Relaxed surfaces of Ga7Se10 (R32)

Miller indices refer to the conventional cell with roughly a = 13.3 Å, c = 16.7 Å. A slab's termination, or an adsorbate's site, needn't be the most stable one. Unless it was free, the lattice is the bulk crystal's, which may come from another functional.

A (10-10) slab with H2O added as an adsorbate (Ga42H2OSe60), relaxed in r2SCAN+rVV10 with the first 55 atoms held:
105
Lattice="13.2976 0 0 0 16.6933 0 0 0 28.0121" pbc="T T F"
Se 2.114 2.116 5.682
Se 3.989 5.846 5.969
Ga 2.819 4.046 6.807
Se 1.079 8.357 7.094
Se 4.892 9.018 7.301
Se 12.766 14.681 7.271
Se 2.436 12.182 7.44
Ga 2.682 1.28 7.788
Se 3.286 15.621 7.797
Ga 2.632 9.824 7.983
Ga 4.767 6.571 8.069
Se 0.817 4.56 8.369
Ga 0.134 12.763 8.368
Se 4.283 2.893 8.673
Se 6.861 5.929 8.844
Ga 1.049 15.463 8.821
Se 6.666 16.376 8.837
Ga 1.153 6.891 8.932
Ga 6.185 9.953 8.991
Se 12.059 11.027 8.964
Se 0.702 1.105 9.3
Ga 6.747 12.272 9.315
Se 8.818 13.318 9.559
Se 10.546 0 9.844
Ga 2.81 12.51 9.837
Ga 4.6 15.658 9.832
Ga 2.716 4.183 9.891
Se 3.299 6.561 10.075
Ga 8.466 15.658 10.235
Se 2.678 10.132 10.434
Ga 0.233 10.093 10.524
Se 5.009 13.318 10.475
Se 12.768 7.753 10.557
Se 1.163 13.911 10.742
Se 7.811 2.782 10.931
Ga 6.881 6.6 11.149
Se 6.12 8.94 11.117
Se 11.658 3.376 11.198
Se 9.326 6.561 11.239
Ga 1.817 1.035 11.439
Se 9.948 10.132 11.598
Se 3.897 0 11.829
Ga 11.248 1.035 11.841
Ga 9.459 4.183 11.836
Ga 9.365 12.51 11.782
Se 2.169 3.376 12.115
Se 7.321 15.697 12.397
Ga 7.772 9.747 12.702
Se 0 0.046 12.756
Ga 7.772 1.381 12.81
Ga 0 4.34 12.756
Se 5.503 5.564 12.756
Ga 0 6.788 12.756
Se 0 11.083 12.756
Se 10.972 13.911 12.756
Se 7.324 12.122 13.107
Se 2.172 7.739 13.407
Ga 9.471 6.939 13.647
Ga 11.246 10.092 13.685
Ga 9.355 15.295 13.742
Se 3.867 11.071 13.794
Se 9.918 0.992 13.942
Ga 1.769 10.065 14.143
Se 6.018 2.271 14.218
Se 9.329 4.567 14.272
Se 11.663 7.752 14.324
Ga 6.865 4.637 14.45
Se 7.798 8.327 14.557
Ga 0.199 1.074 14.962
Se 12.848 3.419 14.987
Se 4.934 14.315 14.973
Se 2.651 0.927 15.097
Se 1.033 13.953 15.077
Ga 8.385 11.986 15.336
Se 3.355 4.497 15.488
Ga 2.611 6.833 15.594
Se 10.583 11.194 15.641
Ga 4.742 11.916 15.835
Ga 2.891 15.28 15.789
Se 8.8 14.427 15.963
Ga 6.71 15.544 15.956
Ga 6.416 1.231 16.339
Se 0.66 10.005 16.293
H 8.871 2.058 16.437
Se 12.078 0.141 16.593
Ga 1.221 4.161 16.66
Se 6.905 5.177 16.778
Se 4.202 8.126 16.829
Se 6.749 11.206 16.823
Ga 1.059 12.32 16.904
O 8.082 2.165 16.993
H 7.873 3.152 17.012
Se 0.79 6.474 17.18
Ga 0.143 15.073 17.229
Ga 2.712 1.266 17.544
Ga 4.781 4.425 17.517
Ga 2.649 9.75 17.784
Se 3.339 12.077 17.823
Se 4.995 1.997 18.102
Se 2.496 15.63 18.162
Se 12.816 13.184 18.45
Se 1.134 2.695 18.469
Ga 2.824 6.984 18.718
Se 4 5.199 19.588
Se 2.105 8.885 19.883

A (10-10) slab with H2O added as an adsorbate (Ga42H2OSe60), relaxed in r2SCAN+rVV10 with the first 55 atoms held:
105
Lattice="13.2976 0 0 0 16.6933 0 0 0 28.0121" pbc="T T F"
Se 2.114 2.116 5.682
Se 3.989 5.846 5.969
Ga 2.819 4.046 6.807
Se 1.079 8.357 7.094
Se 4.892 9.018 7.301
Se 12.766 14.681 7.271
Se 2.436 12.182 7.44
Ga 2.682 1.28 7.788
Se 3.286 15.621 7.797
Ga 2.632 9.824 7.983
Ga 4.767 6.571 8.069
Se 0.817 4.56 8.369
Ga 0.134 12.763 8.368
Se 4.283 2.893 8.673
Se 6.861 5.929 8.844
Ga 1.049 15.463 8.821
Se 6.666 16.376 8.837
Ga 1.153 6.891 8.932
Ga 6.185 9.953 8.991
Se 12.059 11.027 8.964
Se 0.702 1.105 9.3
Ga 6.747 12.272 9.315
Se 8.818 13.318 9.559
Se 10.546 0 9.844
Ga 2.81 12.51 9.837
Ga 4.6 15.658 9.832
Ga 2.716 4.183 9.891
Se 3.299 6.561 10.075
Ga 8.466 15.658 10.235
Se 2.678 10.132 10.434
Ga 0.233 10.093 10.524
Se 5.009 13.318 10.475
Se 12.768 7.753 10.557
Se 1.163 13.911 10.742
Se 7.811 2.782 10.931
Ga 6.881 6.6 11.149
Se 6.12 8.94 11.117
Se 11.658 3.376 11.198
Se 9.326 6.561 11.239
Ga 1.817 1.035 11.439
Se 9.948 10.132 11.598
Se 3.897 0 11.829
Ga 11.248 1.035 11.841
Ga 9.459 4.183 11.836
Ga 9.365 12.51 11.782
Se 2.169 3.376 12.115
Se 7.321 15.697 12.397
Ga 7.772 9.747 12.702
Se 0 0.046 12.756
Ga 7.772 1.381 12.81
Ga 0 4.34 12.756
Se 5.503 5.564 12.756
Ga 0 6.788 12.756
Se 0 11.083 12.756
Se 10.972 13.911 12.756
Se 7.324 12.124 13.114
Se 2.173 7.721 13.4
Ga 9.474 6.933 13.649
Ga 11.239 10.094 13.686
Ga 9.353 15.322 13.722
Se 3.895 10.955 13.758
Se 9.933 1.004 13.926
Ga 1.757 10.037 14.123
Se 6.091 2.3 14.281
Se 9.33 4.576 14.278
Se 11.664 7.76 14.323
Ga 6.879 4.744 14.513
Se 7.793 8.328 14.554
Se 4.883 14.3 14.798
Ga 0.192 1.086 14.953
Se 12.844 3.426 14.992
Se 0.988 13.951 15.048
Se 2.658 0.932 15.089
Ga 8.41 12.075 15.33
Se 3.35 4.492 15.48
Ga 2.612 6.822 15.591
Se 10.563 11.179 15.654
Ga 4.685 11.971 15.733
Ga 2.883 15.264 15.706
Se 8.787 14.489 15.939
Ga 6.085 1.024 16.25
Ga 6.564 15.335 16.205
Se 0.651 9.998 16.279
Se 12.115 0.169 16.631
Ga 1.227 4.157 16.661
Se 6.868 5.342 16.788
Se 4.204 8.128 16.819
Se 6.708 11.378 16.842
Ga 1.027 12.313 16.869
Se 0.795 6.472 17.184
Ga 0.138 15.06 17.197
Ga 2.737 1.265 17.546
Ga 4.809 4.496 17.493
Ga 2.648 9.742 17.754
Se 3.32 12.085 17.756
H 6.367 13.438 17.819
O 6.194 14.417 17.967
Se 5.021 2.048 18.095
Se 2.583 15.605 18.108
H 5.275 14.496 18.276
Se 1.158 2.686 18.475
Se 12.838 13.193 18.456
Ga 2.829 6.993 18.72
Se 3.991 5.2 19.583
Se 2.116 8.912 19.868
